Relaxed crystal structures

LiInSn (F-43m), relaxed in PBE:
{"group": "F-43m", "cell": {"a": 6.789}, "sites": [["Li", "4a", 0, 0, 0], ["In", "4c", 0.25, 0.25, 0.25], ["Sn", "4b", 0.5, 0.5, 0.5]]}

LiAlSi (F-43m), relaxed in PBE:
{"group": "F-43m", "cell": {"a": 5.936}, "sites": [["Li", "4b", 0.5, 0.5, 0.5], ["Al", "4a", 0, 0, 0], ["Si", "4c", 0.25, 0.25, 0.25]]}

Li5AlSi2 (Pmmn), relaxed in PBE:
{"group": "Pmmn", "origin": 2, "cell": {"a": 4.271, "b": 8.085, "c": 7.553}, "sites": [["Al", "2a", 0.25, 0.25, 0.2605], ["Si", "2a", 0.25, 0.25, 0.5807], ["Si", "2b", 0.25, 0.75, 0.9148], ["Li", "2b", 0.25, 0.75, 0.2512], ["Li", "4e", 0.25, 0.583, 0.569], ["Li", "4e", 0.25, 0.4197, 0.9038]]}

Li7AlSi (P3m1), relaxed in PBE:
{"group": "P3m1", "cell": {"a": 4.453, "c": 8.284}, "sites": [["Si", "1b", "1/3", "2/3", 0.23], ["Al", "1c", "2/3", "1/3", 0.7635], ["Li", "1a", 0, 0, 0.0144], ["Li", "1a", 0, 0, 0.3187], ["Li", "1a", 0, 0, 0.6737], ["Li", "1b", "1/3", "2/3", 0.554], ["Li", "1b", "1/3", "2/3", 0.9071], ["Li", "1c", "2/3", "1/3", 0.1095], ["Li", "1c", "2/3", "1/3", 0.4117]]}

Li7Si2 (P-3m1), relaxed in PBE:
{"group": "P-3m1", "cell": {"a": 4.374, "c": 7.982}, "sites": [["Li", "1a", 0, 0, 0], ["Li", "2c", 0, 0, 0.3166], ["Li", "2d", "1/3", "2/3", 0.1029], ["Li", "2d", "1/3", "2/3", 0.4246], ["Si", "2d", "1/3", "2/3", 0.7628]]}

Li6AlSi (R-3m), relaxed in PBE:
{"group": "R-3m", "cell": {"a": 4.446, "c": 43.624}, "sites": [["Al", "6c", 0, 0, 0.0301], ["Li", "6c", 0, 0, 0.0956], ["Li", "6c", 0, 0, 0.1537], ["Si", "6c", 0, 0, 0.215], ["Li", "6c", 0, 0, 0.2754], ["Li", "6c", 0, 0, 0.3394], ["Li", "6c", 0, 0, 0.4059], ["Li", "6c", 0, 0, 0.4651]]}

Li9Si2B2 (P-3m1), relaxed in PBE:
{"group": "P-3m1", "cell": {"a": 4.274, "c": 11.021}, "sites": [["B", "2c", 0, 0, 0.0711], ["Si", "2c", 0, 0, 0.2497], ["Li", "1b", 0, 0, 0.5], ["Li", "2d", "1/3", "2/3", 0.0872], ["Li", "2d", "1/3", "2/3", 0.3357], ["Li", "2d", "1/3", "2/3", 0.6161], ["Li", "2d", "1/3", "2/3", 0.8443]]}

Li4SiB (R-3m), relaxed in PBE:
{"group": "R-3m", "cell": {"a": 4.29, "c": 29.044}, "sites": [["B", "6c", 0, 0, 0.0273], ["Si", "6c", 0, 0, 0.0956], ["Li", "6c", 0, 0, 0.183], ["Li", "6c", 0, 0, 0.2698], ["Li", "6c", 0, 0, 0.359], ["Li", "6c", 0, 0, 0.4503]]}

Li14Si3B3 (Pm), relaxed in PBE:
{"group": "Pm", "cell": {"a": 7.901, "b": 4.586, "c": 7.962, "beta": 86.48}, "sites": [["B", "1a", 0, 0, 0], ["B", "2c", 0.0018, 0.3323, -0.0162], ["Si", "1a", 0.3235, 0, 0.5371], ["Si", "1b", 0.5015, 0.5, 0.0022], ["Si", "1b", 0.8234, 0.5, 0.5018], ["Li", "1a", 0.7175, 0, 0.0501], ["Li", "1a", 0.2707, 0, 0.9059], ["Li", "1a", 0.0026, 0, 0.3301], ["Li", "1a", -0.0161, 0, 0.6868], ["Li", "1a", 0.405, 0, 0.2019], ["Li", "1a", 0.5604, 0, 0.7841], ["Li", "1a", 0.6692, 0, 0.4634], ["Li", "1b", 0.2014, 0.5, 0.145], ["Li", "1b", 0.7928, 0.5, 0.8226], ["Li", "1b", 0.8115, 0.5, 0.186], ["Li", "1b", 0.2125, 0.5, 0.7895], ["Li", "1b", 0.4986, 0.5, 0.3446], ["Li", "1b", 0.5047, 0.5, 0.6521], ["Li", "1b", 0.1533, 0.5, 0.4874]]}

Li13Al2Si2 (R-3m), relaxed in PBE:
{"group": "R-3m", "cell": {"a": 4.486, "c": 46.465}, "sites": [["Al", "6c", 0, 0, 0.0282], ["Li", "6c", 0, 0, 0.088], ["Li", "6c", 0, 0, 0.1402], ["Li", "6c", 0, 0, 0.2109], ["Li", "6c", 0, 0, 0.2675], ["Li", "6c", 0, 0, 0.3283], ["Li", "6c", 0, 0, 0.3877], ["Si", "6c", 0, 0, 0.4449], ["Li", "3b", 0, 0, 0.5]]}
